Relaxed structures from a DFT study of these cases:
- a Ga dangling bond (backed by two As and one O) with added F near the interface of Al2O3 on cation-terminated In0.5Ga0.5As(001)
- a Ga dangling bond (backed by two As and one O) near the interface of Al2O3 on cation-terminated In0.5Ga0.5As(001)

They can include metastable forms and reference structures, such as a clean host or a free molecule. Learned potentials proposed many of the starting structures, and made any amorphous part.

A periodic cell (Al58As48FGa28H2In28O98, net moment 1 μB), relaxed in r2SCAN:
263
Lattice="11.849 0 0 0 11.7451 0 0.4268 0.5867 31.418" pbc="T T T"
In 6.549 5.641 0.012
In 0.478 0.124 0.055
Ga 9.116 3.147 0.094
O 7.896 10.608 0.126
Ga 2.681 3.323 0.231
In 11.45 6.618 0.266
In 6.151 0.077 0.448
Ga 8.998 9.292 0.844
Ga 2.933 9.187 0.856
As 4.405 4.757 1.502
As 7.672 1.823 1.648
As 10.278 4.728 1.656
As 7.56 7.481 1.738
As 1.703 1.681 1.816
As 1.572 7.48 1.817
As 10.571 10.793 1.883
As 4.449 10.646 2.004
In 0.076 3.236 3.113
In 5.953 3.289 3.062
Ga 9.043 0.382 3.221
Ga 3.13 6.099 3.179
Ga 8.909 6.094 3.243
In 6.031 8.978 3.277
In 0.108 9.122 3.309
Ga 3.029 0.368 3.388
As 1.713 4.659 4.619
As 7.664 10.556 4.619
As 4.495 1.819 4.696
As 10.33 1.862 4.7
As 7.546 4.646 4.684
As 4.364 7.606 4.717
As 10.325 7.588 4.675
As 1.712 10.559 4.774
In 6.049 0.253 6.128
In 11.913 0.329 6.145
Ga 3.069 3.238 6.135
In 0.105 6.12 6.131
Ga 8.991 9.096 6.139
Ga 8.958 3.26 6.187
In 6.002 6.152 6.171
Ga 3.064 9.104 6.217
As 7.612 1.744 7.612
As 1.708 1.773 7.568
As 4.402 4.696 7.638
As 10.365 4.671 7.64
As 1.675 7.624 7.611
As 7.613 7.643 7.611
As 4.434 10.578 7.631
As 10.334 10.575 7.614
Ga 3.033 0.323 9.12
Ga 8.957 0.283 9.106
In 6.039 3.237 9.094
Ga 3.061 6.202 9.091
Ga 8.998 6.167 9.074
In 6.014 9.103 9.11
In 11.918 9.086 9.094
In 0.155 3.168 9.175
As 4.482 1.742 10.539
As 1.656 4.825 10.535
As 1.678 10.529 10.541
As 10.282 1.749 10.567
As 7.617 4.739 10.553
As 4.448 7.603 10.571
As 10.333 7.617 10.573
As 7.619 10.545 10.572
F 1.518 1.85 10.653
Ga 2.841 3.076 11.836
In 6.078 0.322 12.049
In 0.172 0.373 12.017
Ga 8.966 3.253 12.015
Ga 3.011 9.045 11.98
In 6.014 6.132 12.119
In 11.938 6.199 12.108
Ga 8.973 9.073 12.052
As 4.332 4.609 13.414
As 4.399 10.531 13.357
As 7.63 1.846 13.515
As 10.366 4.66 13.543
As 10.353 10.546 13.453
As 1.663 1.83 13.607
As 7.655 7.599 13.568
As 1.682 7.672 13.575
Ga 3.1 0.278 14.805
Ga 9.012 0.306 14.885
Ga 3.088 6.113 14.92
In 5.995 9.158 14.894
In 5.938 3.261 14.984
Ga 9.023 6.087 15.07
In 11.797 9.04 15.053
In 11.924 3.258 15.158
As 1.614 10.71 16.227
As 4.531 1.509 16.344
As 7.47 10.787 16.297
As 4.509 7.578 16.374
As 10.366 1.6 16.511
As 7.642 4.561 16.521
As 1.784 4.747 16.503
As 10.392 7.467 16.674
Ga 2.913 9.062 17.414
Ga 8.768 9.139 17.495
Ga 3.081 2.934 17.632
In 6.43 6.469 17.794
In 0.437 0.506 18.026
Ga 8.878 2.845 18.007
O 1.54 8.022 18.163
In 6.1 0.421 18.286
In 0.5 6.215 18.317
O 7.395 8.188 18.392
O 1.635 2.144 18.586
O 7.866 1.515 18.931
O 4.353 3.354 18.945
H 9.64 3.742 19.018
O 2.84 10.041 19.092
O 8.77 10.193 19.119
O 3.394 6.046 19.51
O 4.35 0.724 19.602
Al 1.378 9.015 19.592
O 5.753 10.278 19.673
O 0.755 4.646 19.769
Al 4.604 4.862 19.784
O 6.095 5.854 19.79
Al 7.246 9.324 19.76
O 11.525 9.358 19.836
O 11.688 11.784 19.96
Al 1.178 2.977 20.072
Al 10.218 10.666 20.126
Al 4.067 10.81 20.146
O 11.813 6.978 20.473
Al 4.402 2.269 20.574
Al 8.044 1.496 20.75
O 11.493 2.523 20.817
O 6.304 2.224 20.9
Al 3.13 6.836 20.995
O 2.291 8.34 20.951
O 9.607 0.513 21.116
O 2.629 2.95 21.088
O 7.227 8.235 21.195
Al 0.493 5.534 21.253
Al 11.036 8.363 21.337
O 4.785 4.048 21.372
Al 6.232 6.737 21.358
O 9.62 9.566 21.412
O 8.597 3.119 21.502
Al 11.456 0.868 21.634
O 3.228 10.636 21.801
Al 10.327 3.306 21.941
Al 6.74 3.711 21.908
O 7.376 11.944 21.918
O 2.159 5.683 21.995
O 4.585 6.951 21.985
O 4.336 1.222 22.171
O 10.993 4.928 22.235
O 1.283 0.94 22.385
Al 3.104 4.097 22.433
O 6.961 5.461 22.357
O 9.927 7.413 22.47
Al 8.526 8.575 22.494
O 0.369 9.071 22.523
Al 2.189 9.267 22.471
Al 6.017 1.109 22.605
Al 9.011 11.51 22.805
Al 2.907 12.125 22.816
O 10.894 11.461 23.033
O 11.044 2.332 23.245
O 6.551 2.717 23.359
Al 10.311 6.049 23.489
O 1.639 3.762 23.604
O 2.914 8.116 23.635
O 4.193 4.765 23.696
O 8.581 9.983 23.67
Al 1.077 2.074 23.79
Al 3.84 6.574 23.8
O 7.636 7.705 23.83
Al 11.837 10.241 23.818
O 8.864 1.186 23.948
Al 7.301 6.006 24.045
O 1.822 10.348 24.071
O 8.982 5.192 24.238
O 6.197 0.476 24.372
O 2.83 1.301 24.356
O 11.788 6.376 24.436
Al 7.358 1.794 24.602
Al 1.217 5.121 24.726
O 5.316 6.822 24.73
Al 10.345 1.686 24.892
Al 2.432 8.995 25.098
Al 8.204 8.953 25.094
O 12.124 1.46 25.231
Al 5.072 4.657 25.239
O 6.832 4.797 25.248
O 11.05 9.565 25.235
O 2.664 5.954 25.251
O 6.382 9.555 25.388
O 9.502 7.574 25.552
Al 8.567 4.151 25.706
Al 11.434 7.78 25.702
O 10.267 3.365 25.776
Al 6.105 11.235 25.846
Al 3.725 1.47 25.88
Al 5.425 8.169 25.891
O 4.661 3.032 25.962
O 7.857 2.531 26.071
O 1.275 8.324 26.214
O 3.758 8.766 26.218
O 9.778 0.505 26.266
O 1.066 4.312 26.306
O 4.599 11.808 26.537
O 8.617 9.708 26.694
Al 10.312 10.514 26.696
Al 0.77 1.055 26.838
O 4.565 5.366 26.902
Al 2.652 5.113 27.017
O 11.169 6.572 27.047
O 2.425 1.497 27.12
Al 11.448 3.672 27.084
Al 9.405 6.657 27.052
O 6.598 7.48 27.079
O 12.125 11.181 27.06
O 6.974 12.057 27.199
O 8.756 5.045 27.253
Al 8.488 1.279 27.361
Al 2.627 8.102 27.597
Al 4.89 3.668 27.733
O 11.578 2.076 27.866
O 1.947 6.458 27.982
Al 7.652 8.842 28.031
Al 5.628 6.337 28.124
O 3.136 3.817 28.206
O 10.843 9.457 28.208
Al 5.441 12.106 28.349
Al 12.136 6.211 28.445
O 4.191 7.564 28.408
O 6.077 9.718 28.436
O 4.945 2.095 28.465
O 8.84 2.665 28.539
O 6.3 4.617 28.473
O 8.887 7.468 28.463
Al 12.232 10.422 28.619
Al 8.046 4.22 28.717
O 11.773 4.5 28.682
O 1.98 9.53 28.689
Al 3.111 1.96 28.754
O 9.258 12.048 28.81
O 3.736 11.907 29.142
Al 10.572 1.424 29.22
Al 5.215 8.572 29.428
Al 10.012 8.48 29.457
O 8.454 9.503 29.52
O 6.211 7.122 29.741
O 11.453 7.188 29.674
O 11.766 11.781 29.716
Al 3.044 10.48 29.76
Al 8.096 11.162 29.784
O 6.541 12.032 29.826
O 1.746 2.139 29.912
Al 0.66 3.542 30.014
O 8.351 4.756 30.43
O 10.914 2.685 30.567
O 4.2 9.389 30.583
H 4.15 3.264 30.681
O 1.508 4.662 31.06
O 10.481 8.824 31.175
O 2.155 10.79 31.245

A periodic cell (Al58As48FGa28H2In28O98, charge -1), relaxed in r2SCAN:
263
Lattice="11.849 0 0 0 11.7451 0 0.4268 0.5867 31.418" pbc="T T T"
In 6.54 5.638 0.023
In 0.484 0.108 0.076
Ga 9.104 3.133 0.094
O 7.895 10.598 0.131
Ga 2.685 3.309 0.243
In 11.439 6.614 0.275
In 6.149 0.068 0.457
Ga 2.928 9.168 0.864
Ga 8.99 9.278 0.857
As 4.404 4.741 1.506
As 10.271 4.711 1.65
As 7.669 1.813 1.657
As 7.552 7.471 1.748
As 1.703 1.672 1.827
As 1.564 7.468 1.827
As 10.568 10.778 1.887
As 4.444 10.632 2.002
In 0.063 3.221 3.12
In 5.945 3.275 3.082
Ga 9.044 0.365 3.232
Ga 3.126 6.079 3.185
Ga 8.906 6.074 3.245
In 6.024 8.974 3.291
In 0.102 9.115 3.326
Ga 3.031 0.349 3.396
As 1.707 4.636 4.619
As 7.66 10.546 4.63
As 4.489 1.795 4.712
As 10.333 1.84 4.712
As 7.549 4.629 4.689
As 4.359 7.589 4.715
As 10.318 7.569 4.675
As 1.709 10.552 4.788
Ga 3.061 3.219 6.143
In 0.133 6.135 6.121
Ga 8.978 9.071 6.141
In 6.079 0.269 6.155
In 11.914 0.315 6.173
Ga 8.938 3.215 6.194
In 6 6.135 6.168
Ga 3.047 9.071 6.216
As 1.703 1.754 7.629
As 4.397 4.67 7.603
As 10.358 4.682 7.595
As 1.687 7.601 7.642
As 7.609 7.621 7.623
As 4.45 10.542 7.606
As 10.329 10.546 7.611
As 7.6 1.763 7.674
Ga 3.049 0.224 9.069
Ga 8.979 0.273 9.093
In 11.921 3.201 9.103
Ga 3.07 6.122 9.117
Ga 9.02 6.154 9.072
In 6.018 9.091 9.12
In 11.917 9.073 9.088
In 5.95 3.257 9.184
As 4.421 1.623 10.535
As 1.619 4.727 10.545
As 7.697 4.7 10.543
As 1.644 10.555 10.545
As 10.363 1.703 10.583
As 4.414 7.625 10.569
As 10.353 7.599 10.577
As 7.644 10.535 10.574
F 4.617 4.563 10.697
Ga 3.244 3.396 11.833
In 6.065 0.271 12.038
Ga 9.027 3.24 12.002
In 5.976 6.061 12.009
Ga 8.968 9.033 12.039
Ga 3.01 9.071 11.964
In 11.983 0.294 12.108
In 11.933 6.151 12.101
As 1.749 1.902 13.408
As 4.398 10.505 13.383
As 7.635 1.828 13.48
As 7.636 7.554 13.536
As 10.328 10.499 13.487
As 10.376 4.637 13.569
As 4.426 4.684 13.616
As 1.68 7.654 13.555
Ga 3.06 0.312 14.716
Ga 8.998 0.301 14.874
In 6.007 9.115 14.879
Ga 3.047 6.147 14.988
Ga 9.019 6.086 15.046
In 5.996 3.19 15.05
In 11.983 3.184 15.067
In 11.816 9.009 15.056
As 1.621 10.72 16.198
As 4.496 1.465 16.339
As 7.466 10.768 16.29
As 4.508 7.586 16.407
As 10.382 1.589 16.483
As 7.68 4.552 16.544
As 1.754 4.716 16.505
As 10.384 7.454 16.674
Ga 2.907 9.081 17.408
Ga 8.766 9.128 17.487
Ga 3.08 2.925 17.621
In 6.434 6.45 17.789
In 0.435 0.496 18.004
Ga 8.906 2.828 17.998
O 1.54 8.015 18.155
In 6.097 0.403 18.26
In 0.483 6.205 18.295
O 7.397 8.17 18.391
O 1.637 2.13 18.587
O 7.867 1.506 18.922
O 4.351 3.342 18.944
H 9.683 3.684 19.035
O 2.82 10.046 19.095
O 8.763 10.178 19.121
O 3.394 6.034 19.513
O 4.359 0.712 19.607
Al 1.372 9 19.587
O 5.74 10.251 19.676
O 0.751 4.638 19.769
Al 4.604 4.851 19.78
O 6.096 5.841 19.793
Al 7.238 9.308 19.752
O 11.521 9.347 19.837
O 11.684 11.772 19.947
Al 1.178 2.97 20.065
Al 10.213 10.653 20.117
Al 4.063 10.799 20.141
O 11.816 6.974 20.48
Al 4.402 2.26 20.566
Al 8.044 1.488 20.737
O 11.499 2.511 20.825
O 6.305 2.218 20.898
O 2.293 8.334 20.95
Al 3.128 6.828 20.993
O 9.608 0.506 21.111
O 2.627 2.942 21.087
Al 0.493 5.527 21.249
O 7.227 8.224 21.195
Al 11.036 8.356 21.338
O 4.784 4.039 21.372
Al 6.23 6.727 21.355
O 9.622 9.563 21.417
O 8.599 3.109 21.501
Al 11.461 0.848 21.615
O 3.227 10.631 21.805
Al 10.329 3.294 21.941
Al 6.742 3.704 21.904
O 7.378 11.937 21.913
O 2.159 5.676 21.997
O 4.583 6.944 21.986
O 4.336 1.221 22.173
O 10.992 4.919 22.232
O 1.28 0.931 22.384
Al 3.105 4.088 22.429
O 6.961 5.453 22.358
O 9.924 7.405 22.472
Al 8.524 8.568 22.492
O 0.369 9.062 22.525
Al 2.188 9.261 22.469
Al 6.019 1.105 22.597
Al 9.014 11.499 22.795
Al 2.909 12.124 22.812
O 10.897 11.454 23.026
O 11.042 2.338 23.259
O 6.554 2.71 23.356
Al 10.31 6.038 23.484
O 1.639 3.753 23.604
O 2.911 8.108 23.635
O 4.191 4.757 23.695
O 8.579 9.976 23.669
Al 1.067 2.067 23.786
Al 3.836 6.566 23.795
O 7.634 7.697 23.831
Al 11.836 10.235 23.817
O 8.868 1.171 23.945
Al 7.302 5.998 24.044
O 1.818 10.338 24.075
O 8.981 5.185 24.24
O 6.199 0.468 24.367
O 2.827 1.292 24.356
O 11.783 6.366 24.438
Al 7.363 1.782 24.593
Al 1.213 5.11 24.724
O 5.31 6.816 24.729
Al 10.342 1.681 24.897
Al 8.202 8.946 25.093
Al 2.427 8.985 25.098
O 12.121 1.449 25.231
Al 5.068 4.652 25.239
O 6.828 4.793 25.249
O 2.658 5.945 25.25
O 11.047 9.559 25.235
O 6.378 9.549 25.387
O 9.5 7.569 25.555
Al 8.563 4.144 25.71
Al 11.429 7.771 25.704
O 10.264 3.359 25.787
Al 6.106 11.231 25.844
Al 3.723 1.462 25.879
Al 5.421 8.163 25.89
O 4.657 3.026 25.961
O 7.856 2.522 26.06
O 1.27 8.314 26.215
O 3.753 8.757 26.218
O 9.775 0.499 26.272
O 1.062 4.302 26.306
O 4.6 11.802 26.533
O 8.613 9.704 26.691
Al 10.309 10.508 26.695
Al 0.771 1.044 26.837
O 4.558 5.36 26.9
Al 2.647 5.104 27.016
O 2.424 1.487 27.12
Al 11.447 3.661 27.091
O 11.165 6.562 27.05
Al 9.4 6.651 27.055
O 6.593 7.474 27.078
O 12.126 11.171 27.061
O 6.975 12.05 27.2
O 8.742 5.045 27.254
Al 8.485 1.281 27.367
Al 2.625 8.092 27.598
Al 4.883 3.66 27.733
O 11.576 2.061 27.867
O 1.942 6.449 27.981
Al 7.646 8.84 28.029
Al 5.621 6.333 28.126
O 3.131 3.807 28.204
O 10.84 9.449 28.205
O 4.187 7.555 28.409
O 6.066 9.711 28.43
Al 5.443 12.096 28.352
O 4.941 2.086 28.461
O 8.798 2.667 28.531
O 6.285 4.615 28.475
Al 12.131 6.202 28.451
O 8.881 7.466 28.463
Al 12.236 10.405 28.617
Al 8.029 4.222 28.722
O 11.773 4.489 28.686
O 1.983 9.518 28.688
Al 3.108 1.95 28.758
O 9.265 12.053 28.821
O 3.736 11.895 29.141
Al 10.605 1.389 29.234
Al 5.213 8.564 29.429
Al 10.006 8.476 29.458
O 8.451 9.507 29.511
O 6.211 7.117 29.74
O 11.451 7.185 29.676
O 11.78 11.757 29.722
Al 3.045 10.47 29.765
Al 8.101 11.164 29.792
O 6.541 12.024 29.828
O 1.737 2.121 29.907
Al 0.66 3.529 30.022
O 8.343 4.753 30.431
O 10.911 2.668 30.562
O 4.198 9.376 30.585
H 4.138 3.235 30.681
O 1.515 4.647 31.058
O 10.469 8.817 31.174
O 2.155 10.774 31.247

A periodic cell (Al58As48FGa28H2In28O98, charge -1), relaxed in r2SCAN:
263
Lattice="11.849 0 0 0 11.7451 0 0.4268 0.5867 31.418" pbc="T T T"
In 6.536 5.64 0.024
In 0.474 0.113 0.074
Ga 9.104 3.141 0.099
O 7.892 10.602 0.131
Ga 2.68 3.318 0.243
In 11.434 6.614 0.275
In 6.144 0.068 0.458
Ga 2.924 9.177 0.864
Ga 8.989 9.284 0.857
As 4.398 4.749 1.508
As 7.665 1.818 1.651
As 10.269 4.716 1.659
As 7.55 7.476 1.746
As 1.697 1.679 1.823
As 1.562 7.471 1.82
As 10.565 10.781 1.891
As 4.441 10.635 2.008
In 0.067 3.227 3.128
In 5.945 3.28 3.075
Ga 9.037 0.374 3.228
Ga 3.119 6.09 3.188
Ga 8.9 6.085 3.25
In 6.021 8.971 3.294
In 0.101 9.112 3.324
Ga 3.022 0.359 3.394
As 1.706 4.65 4.628
As 7.659 10.549 4.626
As 4.489 1.806 4.703
As 10.323 1.849 4.709
As 7.537 4.639 4.69
As 4.354 7.593 4.724
As 10.318 7.573 4.681
As 1.705 10.553 4.781
In 6.042 0.241 6.139
Ga 3.062 3.225 6.139
In 0.097 6.11 6.143
Ga 8.984 9.084 6.142
In 11.908 0.319 6.158
Ga 8.949 3.248 6.19
In 5.994 6.141 6.181
Ga 3.054 9.094 6.22
As 7.605 1.736 7.62
As 1.7 1.768 7.579
As 4.396 4.68 7.644
As 10.355 4.656 7.646
As 1.668 7.616 7.619
As 7.605 7.637 7.617
As 4.426 10.562 7.638
As 10.327 10.559 7.62
Ga 3.028 0.309 9.112
Ga 8.95 0.27 9.101
In 6.031 3.225 9.099
Ga 3.055 6.188 9.085
Ga 8.99 6.155 9.065
In 6.005 9.091 9.113
In 11.911 9.073 9.099
In 0.141 3.16 9.176
As 4.476 1.724 10.543
As 1.651 4.815 10.537
As 1.673 10.519 10.546
As 10.276 1.728 10.573
As 7.612 4.729 10.557
As 4.443 7.584 10.576
As 10.325 7.6 10.576
As 7.613 10.536 10.576
F 1.512 1.841 10.654
Ga 2.83 3.058 11.817
In 6.072 0.309 12.045
In 0.164 0.355 12.012
Ga 8.958 3.237 12.001
Ga 3.007 9.031 11.965
Ga 8.966 9.059 12.039
In 6.007 6.116 12.114
In 11.933 6.187 12.101
As 4.325 4.591 13.415
As 4.393 10.514 13.358
As 7.624 1.835 13.517
As 10.36 4.642 13.541
As 10.342 10.529 13.454
As 1.658 1.816 13.604
As 7.647 7.587 13.568
As 1.677 7.663 13.574
Ga 3.094 12.009 14.791
Ga 9.004 0.291 14.871
Ga 3.082 6.101 14.901
In 5.989 9.142 14.888
In 5.929 3.246 14.974
In 11.792 9.027 15.042
In 11.92 3.242 15.144
Ga 9.016 6.072 15.052
As 1.61 10.696 16.225
As 4.52 1.494 16.343
As 7.468 10.771 16.297
As 4.501 7.562 16.373
As 10.358 1.586 16.507
As 7.636 4.546 16.517
As 1.78 4.736 16.496
As 10.383 7.451 16.669
Ga 2.905 9.048 17.408
Ga 8.763 9.123 17.487
Ga 3.073 2.925 17.62
In 6.425 6.455 17.782
In 0.429 0.498 18.011
Ga 8.872 2.836 17.994
O 1.537 8.005 18.167
In 6.095 0.41 18.263
In 0.485 6.202 18.291
O 7.391 8.171 18.392
O 1.631 2.134 18.586
O 7.857 1.508 18.929
O 4.343 3.344 18.946
H 9.634 3.721 19.019
O 2.833 10.028 19.094
O 8.765 10.176 19.121
O 3.392 6.038 19.513
O 4.35 0.712 19.607
Al 1.373 9.001 19.59
O 5.744 10.258 19.678
O 0.747 4.641 19.765
Al 4.601 4.853 19.779
O 6.092 5.844 19.789
Al 7.238 9.31 19.752
O 11.522 9.351 19.841
O 11.682 11.775 19.954
Al 1.173 2.972 20.065
Al 10.213 10.655 20.12
Al 4.062 10.797 20.141
O 11.808 6.975 20.48
Al 4.395 2.261 20.567
Al 8.038 1.489 20.742
O 11.492 2.515 20.822
O 6.298 2.219 20.902
Al 3.125 6.829 20.994
O 2.286 8.333 20.956
O 9.602 0.508 21.114
O 2.621 2.944 21.088
Al 0.488 5.529 21.247
O 7.225 8.226 21.195
Al 11.033 8.358 21.339
O 4.779 4.042 21.372
Al 6.227 6.729 21.352
O 9.619 9.564 21.419
O 8.593 3.112 21.503
Al 11.454 0.854 21.621
O 3.223 10.632 21.805
Al 10.323 3.297 21.941
Al 6.735 3.706 21.905
O 7.372 11.94 21.918
O 2.154 5.676 21.996
O 4.58 6.946 21.986
O 4.33 1.223 22.174
O 10.989 4.921 22.233
O 1.276 0.933 22.386
Al 3.1 4.091 22.43
O 6.956 5.455 22.357
O 9.921 7.408 22.474
Al 8.52 8.57 22.493
O 0.364 9.065 22.528
Al 2.183 9.263 22.472
Al 6.013 1.108 22.599
Al 9.008 11.503 22.799
Al 2.903 12.124 22.812
O 10.891 11.458 23.032
O 11.038 2.337 23.255
O 6.548 2.714 23.359
Al 10.307 6.04 23.485
O 1.635 3.755 23.606
O 2.909 8.111 23.637
O 4.187 4.76 23.695
O 8.574 9.978 23.671
Al 1.065 2.069 23.788
Al 3.834 6.569 23.796
O 7.63 7.7 23.832
Al 11.832 10.237 23.819
O 8.862 1.176 23.947
Al 7.299 6 24.043
O 1.815 10.341 24.076
O 8.978 5.187 24.24
O 6.193 0.472 24.37
O 2.823 1.294 24.357
O 11.78 6.368 24.439
Al 7.356 1.787 24.597
Al 1.21 5.113 24.725
O 5.306 6.819 24.731
Al 10.339 1.682 24.895
Al 8.197 8.948 25.094
Al 2.424 8.988 25.1
O 12.118 1.452 25.232
Al 5.065 4.656 25.239
O 6.825 4.796 25.249
O 11.043 9.561 25.237
O 2.656 5.948 25.251
O 6.374 9.551 25.388
O 9.496 7.571 25.556
Al 8.56 4.147 25.709
Al 11.425 7.774 25.705
O 10.26 3.361 25.784
Al 6.101 11.234 25.845
Al 3.719 1.466 25.879
Al 5.417 8.166 25.892
O 4.654 3.03 25.961
O 7.851 2.526 26.064
O 1.266 8.317 26.216
O 3.75 8.761 26.221
O 9.771 0.501 26.27
O 1.059 4.305 26.307
O 4.595 11.805 26.534
O 8.609 9.706 26.692
Al 10.305 10.51 26.697
Al 0.766 1.048 26.839
O 4.556 5.363 26.902
Al 2.643 5.108 27.017
O 2.42 1.492 27.121
Al 11.443 3.665 27.09
O 11.161 6.566 27.051
Al 9.397 6.654 27.056
O 6.589 7.476 27.079
O 12.121 11.175 27.063
O 6.97 12.053 27.2
O 8.742 5.045 27.255
Al 8.481 1.281 27.366
Al 2.62 8.096 27.6
Al 4.881 3.664 27.733
O 11.57 2.066 27.866
O 1.938 6.452 27.983
Al 7.643 8.842 28.031
Al 5.619 6.335 28.128
O 3.128 3.811 28.204
O 10.836 9.453 28.208
O 4.183 7.558 28.411
O 6.063 9.713 28.431
Al 5.438 12.099 28.352
O 4.938 2.089 28.462
O 8.808 2.667 28.533
O 6.286 4.616 28.474
Al 12.127 6.205 28.451
O 8.877 7.468 28.464
Al 12.229 10.412 28.62
Al 8.031 4.222 28.723
O 11.768 4.493 28.685
O 1.977 9.523 28.69
Al 3.104 1.954 28.758
O 9.258 12.052 28.818
O 3.732 11.9 29.141
Al 10.589 1.402 29.231
Al 5.208 8.568 29.431
Al 10.002 8.478 29.46
O 8.446 9.507 29.514
O 6.206 7.12 29.741
O 11.446 7.187 29.677
O 11.77 11.766 29.721
Al 3.04 10.475 29.765
Al 8.095 11.165 29.792
O 6.536 12.026 29.828
O 1.734 2.127 29.907
Al 0.656 3.534 30.022
O 8.342 4.756 30.431
O 10.907 2.675 30.564
O 4.194 9.382 30.585
H 4.133 3.247 30.681
O 1.509 4.655 31.056
O 10.467 8.821 31.175
O 2.151 10.782 31.247
